Relaxed structures: Pnma Co2Si(100) on I4/mmm Ca2ZnN2(001)

1 cell of Co2Si(100) on 2 of Ca2ZnN2(001), with [010] along [010]; the film is strained by +2.1% and −2.6% in the plane and +0.5% along its normal. The learned potential PET-MAD placed the film on the substrate, for up to three pairs of terminations. DFT then relaxed up to 6 Å on each side of the interface, with the rest of the substrate held and the rest of the film rigid, and the same atoms of each slab alone.

The interface (16 Ca, 20 Co, 16 N, 10 Si and 8 Zn atoms), relaxed in r2SCAN+rVV10:
70
Lattice="3.5633 0 0 0 7.1265 0 0 0 50.4" pbc="T T F"
Ca 0.001 0.002 7.338
Ca 0.001 3.565 7.338
N 1.78 1.784 7.579
N 1.78 5.347 7.579
Zn 1.783 1.784 9.406
Zn 1.783 5.347 9.406
N 1.784 1.78 11.226
N 1.784 5.343 11.226
Ca 0 3.562 11.429
Ca 0 7.126 11.429
Ca 1.782 1.782 13.595
Ca 1.782 5.345 13.595
N 0 0 13.808
N 0 3.563 13.808
Zn 0 0 15.634
Zn 0 3.563 15.634
N 0 0 17.461
N 0 3.563 17.461
Ca 1.782 1.782 17.673
Ca 1.782 5.345 17.673
Ca 0 0 19.86
Ca 0 3.563 19.86
N 1.782 1.782 20.073
N 1.782 5.345 20.073
Zn 1.782 1.782 21.899
Zn 1.782 5.345 21.899
N 1.782 1.782 23.725
N 1.782 5.345 23.725
Ca 0 0 23.938
Ca 0 3.563 23.938
Ca 1.782 1.788 26.112
Ca 1.783 5.348 26.111
N 0.001 3.571 26.285
N 0.001 7.121 26.351
Zn 0.003 3.685 28.097
Zn 0.004 7.036 28.175
Ca 1.787 1.743 29.861
N 0.006 3.491 29.904
N 0.006 0.029 30.017
Ca 1.787 5.382 30.328
Co 0.006 3.234 31.692
Co 0.006 0.409 31.933
Si 0.006 5.327 32.666
Si 1.788 1.667 32.752
Co 1.788 3.978 33.185
Co 1.788 6.506 33.593
Co 0.007 2.394 34.015
Si 0.007 0.107 34.83
Co 0.007 4.879 34.813
Co 1.788 1.335 35.437
Si 1.788 3.653 35.39
Co 1.789 6.03 36.071
Co 0.007 2.853 36.5
Co 0.007 0.414 37.111
Si 0.007 5.202 37.245
Si 1.788 1.637 37.743
Co 1.788 3.987 37.872
Co 1.788 6.413 38.467
Co 0.006 2.464 38.894
Co 0.007 4.886 39.532
Si 0.007 0.106 39.574
Co 1.788 1.312 40.213
Si 1.789 3.656 40.156
Co 1.789 6.008 40.855
Co 0.006 2.781 41.334
Co 0.005 0.418 41.816
Si 0.008 5.25 42.161
Si 1.787 1.664 42.522
Co 1.788 3.974 42.514
Co 1.788 6.478 43.088

The strained slab of Pnma Co2Si(100) alone (20 Co and 10 Si atoms), relaxed in r2SCAN+rVV10:
30
Lattice="3.5633 0 0 0 7.1265 0 0 0 25.6" pbc="T T F"
Co 0.01 2.969 7.174
Si 0.01 5.247 7.729
Co 0.01 0.443 7.766
Si 1.792 1.708 8.104
Co 1.792 3.982 8.489
Co 1.792 6.338 8.93
Co 0.01 2.461 9.422
Si 0.01 0.116 10.104
Co 0.01 4.896 10.05
Si 1.791 3.684 10.716
Co 1.792 1.347 10.761
Co 1.792 6.026 11.356
Co 0.01 2.876 11.829
Co 0.01 0.418 12.397
Si 0.01 5.214 12.554
Si 1.791 1.65 13.052
Co 1.791 4 13.182
Co 1.791 6.426 13.777
Co 0.009 2.477 14.204
Co 0.01 4.899 14.842
Si 0.01 0.119 14.884
Co 1.791 1.325 15.523
Si 1.792 3.669 15.466
Co 1.792 6.02 16.165
Co 0.009 2.794 16.644
Co 0.008 0.431 17.126
Si 0.011 5.263 17.471
Si 1.79 1.677 17.832
Co 1.791 3.987 17.824
Co 1.791 6.49 18.398

The interface (16 Ca, 20 Co, 16 N, 10 Si and 8 Zn atoms), relaxed in r2SCAN+rVV10:
70
Lattice="3.5633 0 0 0 7.1265 0 0 0 50.4" pbc="T T F"
Ca 0.001 0.002 7.443
Ca 0.001 3.565 7.443
N 1.78 1.784 7.685
N 1.78 5.347 7.685
Zn 1.783 1.784 9.511
Zn 1.783 5.347 9.511
N 1.784 1.78 11.331
N 1.784 5.343 11.331
Ca 0 3.562 11.534
Ca 0 7.126 11.534
Ca 1.782 1.782 13.7
Ca 1.782 5.345 13.7
N 0 0 13.913
N 0 3.563 13.913
Zn 0 0 15.739
Zn 0 3.563 15.739
N 0 0 17.566
N 0 3.563 17.566
Ca 1.782 1.782 17.778
Ca 1.782 5.345 17.778
Ca 0 0 19.965
Ca 0 3.563 19.965
N 1.782 1.782 20.178
N 1.782 5.345 20.178
Zn 1.782 1.782 22.004
Zn 1.782 5.345 22.004
N 1.782 1.782 23.83
N 1.782 5.345 23.83
Ca 0 0 24.043
Ca 0 3.563 24.043
Ca 1.788 1.785 26.216
Ca 1.783 5.345 26.22
N 3.553 3.563 26.391
N 0.011 7.121 26.452
Zn 0.079 3.575 28.202
Zn 3.509 0.015 28.273
N 0.232 3.64 30.009
N 3.424 0.067 30.121
Ca 1.71 1.731 30.157
Ca 1.877 5.362 30.227
Co 0.681 3.514 31.808
Co 2.985 0.155 32.007
Si 2.626 2.544 32.893
Co 2.671 4.873 32.964
Si 0.962 6.157 33.166
Co 0.927 1.321 33.464
Co 0.893 3.716 34.174
Co 2.717 6.888 34.48
Co 2.705 2.188 35.167
Si 2.687 4.548 35.3
Si 0.924 0.955 35.734
Co 0.916 5.773 35.895
Co 0.919 3.298 36.531
Co 2.701 0.189 36.922
Co 2.7 4.847 37.56
Si 2.701 2.498 37.69
Si 0.92 6.066 38.175
Co 0.918 1.281 38.32
Co 0.919 3.708 38.925
Co 2.701 6.879 39.328
Co 2.7 2.173 39.971
Si 2.7 4.518 40.03
Si 0.919 0.99 40.621
Co 0.918 5.742 40.642
Co 0.918 3.347 41.361
Co 2.699 0.078 41.744
Co 2.7 4.849 42.258
Si 2.7 2.457 42.374
Si 0.919 6.135 42.872
Co 0.918 1.257 42.979

The strained slab of Pnma Co2Si(100) alone (20 Co and 10 Si atoms), relaxed in r2SCAN+rVV10:
30
Lattice="3.5633 0 0 0 7.1265 0 0 0 25.6" pbc="T T F"
Co 0.917 3.673 7.273
Co 2.699 0.264 7.538
Si 2.699 2.542 8.101
Si 0.917 6.207 8.278
Co 2.699 4.89 8.379
Co 0.917 1.376 8.853
Co 0.917 3.75 9.541
Co 2.699 6.917 9.847
Co 2.699 2.235 10.493
Si 2.699 4.584 10.677
Si 0.917 0.994 11.092
Co 0.917 5.814 11.269
Co 0.917 3.332 11.884
Co 2.698 0.229 12.281
Co 2.698 4.885 12.922
Si 2.699 2.535 13.051
Si 0.918 6.104 13.537
Co 0.916 1.318 13.682
Co 0.916 3.746 14.287
Co 2.699 6.917 14.69
Co 2.698 2.21 15.333
Si 2.698 4.555 15.392
Si 0.917 1.028 15.982
Co 0.916 5.779 16.004
Co 0.916 3.384 16.723
Co 2.697 0.115 17.105
Co 2.698 4.887 17.619
Si 2.698 2.495 17.736
Si 0.917 6.173 18.233
Co 0.916 1.294 18.34

The interface (16 Ca, 20 Co, 16 N, 10 Si and 8 Zn atoms), relaxed in r2SCAN+rVV10:
70
Lattice="3.5633 0 0 0 7.1265 0 0 0 50.4" pbc="T T F"
Ca 0.001 0.002 7.358
Ca 0.001 3.565 7.358
N 1.78 1.784 7.6
N 1.78 5.347 7.6
Zn 1.783 1.784 9.427
Zn 1.783 5.347 9.427
N 1.784 1.78 11.246
N 1.784 5.343 11.246
Ca 0 3.562 11.449
Ca 0 7.126 11.449
Ca 1.782 1.782 13.616
Ca 1.782 5.345 13.616
N 0 0 13.828
N 0 3.563 13.828
Zn 0 0 15.655
Zn 0 3.563 15.655
N 0 0 17.481
N 0 3.563 17.481
Ca 1.782 1.782 17.694
Ca 1.782 5.345 17.694
Ca 0 0 19.881
Ca 0 3.563 19.881
N 1.782 1.782 20.093
N 1.782 5.345 20.093
Zn 1.782 1.782 21.92
Zn 1.782 5.345 21.92
N 1.782 1.782 23.746
N 1.782 5.345 23.746
Ca 0 0 23.958
Ca 0 3.563 23.958
Ca 1.781 1.794 26.128
Ca 1.781 5.327 26.142
N 3.562 3.571 26.297
N 3.562 0 26.385
Zn 3.562 3.535 28.119
Zn 3.561 7.098 28.197
N 3.56 3.457 29.945
Ca 1.778 1.769 29.993
N 3.56 7.063 30.06
Ca 1.779 5.273 30.23
Si 3.56 0.378 31.833
Co 3.56 2.968 31.762
Si 1.778 3.915 32.73
Co 1.778 6.328 32.785
Co 1.778 1.599 33.061
Co 3.559 4.908 33.626
Co 3.559 0.228 34.217
Si 3.559 2.551 34.273
Co 1.778 3.762 35.03
Si 1.778 6.155 34.997
Co 1.778 1.329 35.588
Co 3.559 5.295 36.041
Co 3.559 2.836 36.615
Si 3.559 0.518 36.767
Si 1.778 4.073 37.28
Co 1.778 6.423 37.41
Co 1.778 1.736 38.034
Co 3.559 4.867 38.421
Co 3.56 0.207 39.061
Si 3.559 2.535 39.192
Si 1.778 6.097 39.645
Co 1.777 3.754 39.829
Co 1.779 1.306 40.455
Co 3.56 5.279 40.786
Co 3.558 2.882 41.447
Si 3.559 0.612 41.922
Co 1.777 6.408 41.976
Si 1.776 4.045 42.198
Co 1.776 1.759 42.751
Co 3.558 5.168 43.065

The strained slab of Pnma Co2Si(100) alone (20 Co and 10 Si atoms), relaxed in r2SCAN+rVV10:
30
Lattice="3.5633 0 0 0 7.1265 0 0 0 25.6" pbc="T T F"
Si 3.558 0.573 7.344
Co 3.558 2.815 7.27
Si 1.776 4.019 7.829
Co 1.776 6.403 7.982
Co 1.776 1.631 8.482
Co 3.558 4.906 8.86
Co 3.558 0.192 9.584
Si 3.558 2.564 9.602
Si 1.776 6.092 10.201
Co 1.777 3.758 10.272
Co 1.776 1.305 10.89
Co 3.558 5.284 11.311
Co 3.558 2.828 11.905
Si 3.558 0.504 12.07
Si 1.776 4.058 12.556
Co 1.776 6.408 12.685
Co 1.776 1.722 13.31
Co 3.558 4.853 13.697
Co 3.559 0.192 14.336
Si 3.558 2.52 14.467
Si 1.777 6.082 14.921
Co 1.775 3.739 15.105
Co 1.778 1.291 15.731
Co 3.558 5.264 16.061
Co 3.556 2.868 16.722
Si 3.558 0.597 17.198
Co 1.776 6.394 17.252
Si 1.775 4.03 17.474
Co 1.774 1.744 18.026
Co 3.556 5.153 18.341
